Relaxed crystal structures

Tl2CdSiS4 (I-42m), relaxed in r2SCAN+rVV10:
{"group": "I-42m", "cell": {"a": 7.723, "c": 6.455}, "sites": [["Tl", "4c", 0, 0.5, 0], ["Cd", "2a", 0, 0, 0], ["Si", "2b", 0, 0, 0.5], ["S", "8i", 0.1563, 0.1563, 0.2975]]}

Tl2ScInS4 (P-3m1), relaxed in r2SCAN+rVV10:
{"group": "P-3m1", "cell": {"a": 3.799, "c": 14.891}, "sites": [["Tl", "2d", "1/3", "2/3", 0.7517], ["Sc", "1a", 0, 0, 0], ["In", "1b", 0, 0, 0.5], ["S", "2d", "1/3", "2/3", 0.0943], ["S", "2d", "1/3", "2/3", 0.4023]]}

Tl2ScInS4 (R-3m), relaxed in r2SCAN+rVV10:
{"group": "R-3m", "cell": {"a": 3.809, "c": 44.597}, "sites": [["Tl", "6c", 0, 0, 0.2506], ["Sc", "3a", 0, 0, 0], ["In", "3b", 0, 0, 0.5], ["S", "6c", 0, 0, 0.1341], ["S", "6c", 0, 0, 0.3647]]}

Tl2RhIrS4 (R-3m), relaxed in r2SCAN+rVV10:
{"group": "R-3m", "cell": {"a": 3.649, "c": 41.738}, "sites": [["Tl", "6c", 0, 0, 0.2505], ["Rh", "3a", 0, 0, 0], ["Ir", "3b", 0, 0, 0.5], ["S", "6c", 0, 0, 0.1393], ["S", "6c", 0, 0, 0.3612]]}

Tl2ReTcS4 (R-3), relaxed in r2SCAN+rVV10:
{"group": "R-3", "cell": {"a": 11.449, "c": 28.836}, "sites": [["Tl", "18f", 0.2068, 0.1761, 0.1838], ["Tl", "18f", 0.1726, 0.2055, 0.3154], ["Re", "18f", 0.0318, 0.1448, 0.0369], ["Tc", "18f", 0.1118, 0.1438, 0.5367], ["S", "18f", 0.0503, 0.3335, 0.0831], ["S", "18f", 0.2666, 0.2088, 0.0353], ["S", "18f", -0.0582, 0.2068, 0.5351], ["S", "6c", 0, 0, 0.1017], ["S", "6c", 0, 0, 0.3989], ["S", "6c", 0, 0, 0.2491]]}

Tl2ReTcSe4 (R-3), relaxed in r2SCAN+rVV10:
{"group": "R-3", "cell": {"a": 11.774, "c": 30.118}, "sites": [["Tl", "18f", 0.2101, 0.1728, 0.1849], ["Tl", "18f", 0.1696, 0.2083, 0.3151], ["Re", "18f", 0.0297, 0.1413, 0.0356], ["Tc", "18f", 0.1107, 0.1407, 0.5354], ["Se", "18f", 0.0457, 0.3337, 0.0829], ["Se", "18f", 0.2715, 0.2154, 0.0358], ["Se", "18f", -0.0562, 0.2133, 0.5355], ["Se", "6c", 0, 0, 0.1025], ["Se", "6c", 0, 0, 0.3984], ["Se", "6c", 0, 0, 0.2495]]}

Tl2ReTcS4 (P1), relaxed in r2SCAN+rVV10:
{"group": "P1", "cell": {"a": 6.427, "b": 10.105, "c": 9.745, "alpha": 97.95, "beta": 105.73, "gamma": 68.98}, "sites": [["Tl", "1a", -0.45, 0.37, 0.386], ["Tl", "1a", 0.4377, -0.3517, -0.3583], ["Tl", "1a", -0.1393, -0.2516, 0.4357], ["Tl", "1a", 0.0591, 0.36, -0.3238], ["Tl", "1a", -0.2384, 0.5099, 0.1182], ["Tl", "1a", 0.4533, 0.0894, 0.5235], ["Tc", "1a", 0.2381, -0.0067, -0.0508], ["Tc", "1a", -0.2341, -0.0043, 0.0899], ["Tc", "1a", 0.0518, 0.1347, 0.1549], ["Re", "1a", -0.0485, -0.146, -0.1152], ["Re", "1a", 0.2033, -0.1445, 0.1448], ["Re", "1a", -0.1981, 0.1341, -0.1058], ["S", "1a", 0.4549, -0.0056, 0.1984], ["S", "1a", -0.4506, -0.0071, -0.161], ["S", "1a", 0.0113, -0.0026, 0.3226], ["S", "1a", -0.0046, -0.0099, -0.2852], ["S", "1a", 0.0858, 0.246, -0.0366], ["S", "1a", -0.0766, -0.2571, 0.0765], ["S", "1a", 0.357, -0.2598, -0.0594], ["S", "1a", -0.36, 0.2469, 0.0925], ["S", "1a", 0.1155, 0.3187, 0.3385], ["S", "1a", -0.1117, -0.333, -0.287], ["S", "1a", 0.4531, -0.3273, 0.3069], ["S", "1a", -0.4461, 0.3133, -0.2712]]}

Tl2ReTcS4 (P1), relaxed in r2SCAN+rVV10:
{"group": "P1", "cell": {"a": 6.404, "b": 10.763, "c": 8.8, "alpha": 101.35, "beta": 94.34, "gamma": 67.02}, "sites": [["Tl", "1a", 0.467, 0.363, 0.396], ["Tl", "1a", -0.1739, -0.5778, -0.3587], ["Tl", "1a", 0.8805, -0.2789, 0.4633], ["Tl", "1a", -0.5964, 0.0683, -0.4292], ["Tl", "1a", -0.1297, 0.4222, 0.1271], ["Tl", "1a", 0.4212, -0.636, -0.0905], ["Tc", "1a", 0.407, -0.1158, -0.0589], ["Tc", "1a", -0.1183, -0.0947, 0.096], ["Tc", "1a", 0.1343, 0.0477, 0.1634], ["Re", "1a", 0.1549, -0.2584, -0.1268], ["Re", "1a", 0.3086, -0.2208, 0.1547], ["Re", "1a", -0.0197, 0.01, -0.1178], ["S", "1a", 0.5281, -0.0797, 0.2151], ["S", "1a", -0.2392, -0.1317, -0.1791], ["S", "1a", 0.0402, -0.0608, 0.3463], ["S", "1a", 0.2493, -0.1508, -0.3107], ["S", "1a", 0.2335, 0.1256, -0.0498], ["S", "1a", 0.0553, -0.3373, 0.0855], ["S", "1a", 0.5486, -0.357, -0.0673], ["S", "1a", -0.2586, 0.1455, 0.1031], ["S", "1a", 0.1138, 0.2522, 0.3556], ["S", "1a", 0.175, -0.4597, -0.3171], ["S", "1a", 0.5173, -0.3756, 0.3264], ["S", "1a", -0.2291, 0.1625, -0.2917]]}

Tl2ReTcS4 (P1), relaxed in r2SCAN+rVV10:
{"group": "P1", "cell": {"a": 6.367, "b": 12.493, "c": 8.805, "alpha": 100.33, "beta": 95.79, "gamma": 54.78}, "sites": [["Tl", "1a", 0.467, 0.363, 0.396], ["Tl", "1a", -0.2117, -0.4512, -0.4385], ["Tl", "1a", 0.9674, -0.2159, 0.4241], ["Tl", "1a", -0.7055, 0.1324, -0.4588], ["Tl", "1a", -0.2582, 0.4748, 0.0816], ["Tl", "1a", 0.2936, -0.5515, -0.1495], ["Tc", "1a", 0.4039, -0.0535, -0.0926], ["Tc", "1a", -0.1359, -0.0284, 0.0587], ["Tc", "1a", 0.0611, 0.1073, 0.1201], ["Re", "1a", 0.208, -0.1899, -0.154], ["Re", "1a", 0.3486, -0.1503, 0.1257], ["Re", "1a", -0.0799, 0.0685, -0.1603], ["S", "1a", 0.5103, -0.0143, 0.1821], ["S", "1a", -0.2421, -0.0683, -0.2158], ["S", "1a", 0.0131, 0.0054, 0.3088], ["S", "1a", 0.2583, -0.0898, -0.3438], ["S", "1a", 0.1276, 0.1792, -0.096], ["S", "1a", 0.1408, -0.2622, 0.0612], ["S", "1a", 0.6492, -0.2862, -0.0855], ["S", "1a", -0.3806, 0.2037, 0.0508], ["S", "1a", -0.0332, 0.3023, 0.3064], ["S", "1a", 0.303, -0.3841, -0.3369], ["S", "1a", 0.6374, -0.3044, 0.3017], ["S", "1a", -0.3539, 0.2125, -0.3458]]}

Tl2ReTcS4 (P1), relaxed in r2SCAN+rVV10:
{"group": "P1", "cell": {"a": 6.403, "b": 10.234, "c": 8.84, "alpha": 99.04, "beta": 97.2, "gamma": 79.77}, "sites": [["Tl", "1a", 0.667, 0.386, 0.394], ["Tl", "1a", -0.7795, -0.4414, -0.435], ["Tl", "1a", 0.6313, -0.1994, 0.423], ["Tl", "1a", -0.7469, 0.1483, -0.4613], ["Tl", "1a", 0.1995, 0.4799, 0.0927], ["Tl", "1a", -0.3158, -0.5339, -0.1307], ["Tc", "1a", 0.1986, -0.0393, -0.0937], ["Tc", "1a", -0.3124, -0.0123, 0.0575], ["Tc", "1a", 0, 0.1253, 0.1154], ["Re", "1a", -0.1133, -0.1771, -0.152], ["Re", "1a", 0.0698, -0.135, 0.1275], ["Re", "1a", -0.1831, 0.0833, -0.1639], ["S", "1a", 0.3476, 0.0024, 0.1784], ["S", "1a", -0.4619, -0.0547, -0.2156], ["S", "1a", -0.1284, 0.0243, 0.3062], ["S", "1a", 0.015, -0.0771, -0.3437], ["S", "1a", 0.1173, 0.1958, -0.1037], ["S", "1a", -0.2313, -0.2487, 0.0661], ["S", "1a", 0.2486, -0.2744, -0.0823], ["S", "1a", -0.3623, 0.2216, 0.0445], ["S", "1a", 0.0841, 0.3227, 0.2993], ["S", "1a", -0.1959, -0.3723, -0.3331], ["S", "1a", 0.2269, -0.2841, 0.3123], ["S", "1a", -0.3398, 0.2308, -0.3506]]}
